Relaxed structures: Fm-3m Ag(100) on Fm-3m ScN(100)

5 cells of Ag(100) on 4 of ScN(100), with [031] along [011]; the film is strained by −1.3% and −1.3% in the plane and +1.8% along its normal. The learned potential PET-MAD placed the film on the substrate, for up to three pairs of terminations. DFT then relaxed up to 6 Å on each side of the interface, with the rest of the substrate held and the rest of the film rigid, and the same atoms of each slab alone.

The strained slab of Fm-3m Ag(100) alone (Ag30), relaxed in r2SCAN+rVV10:
30
Lattice="6.3688 0 0 0 6.3688 0 0 0 24" pbc="T T F"
Ag 1.822 1.179 6.825
Ag 4.37 2.453 6.825
Ag 0.548 3.726 6.825
Ag 3.096 5 6.825
Ag 5.643 6.274 6.825
Ag 3.734 0.541 8.874
Ag 6.281 1.815 8.874
Ag 2.46 3.089 8.874
Ag 5.008 4.363 8.874
Ag 1.186 5.636 8.874
Ag 1.825 1.179 10.961
Ag 4.373 2.452 10.961
Ag 0.551 3.726 10.961
Ag 3.099 5 10.961
Ag 5.646 6.274 10.961
Ag 3.737 0.542 13.04
Ag 6.285 1.816 13.04
Ag 2.464 3.09 13.04
Ag 5.011 4.364 13.04
Ag 1.19 5.637 13.04
Ag 1.823 1.177 15.127
Ag 4.371 2.451 15.127
Ag 0.55 3.725 15.127
Ag 3.097 4.998 15.127
Ag 5.645 6.272 15.127
Ag 3.733 0.541 17.174
Ag 6.28 1.815 17.174
Ag 2.459 3.089 17.174
Ag 5.006 4.362 17.174
Ag 1.185 5.636 17.174
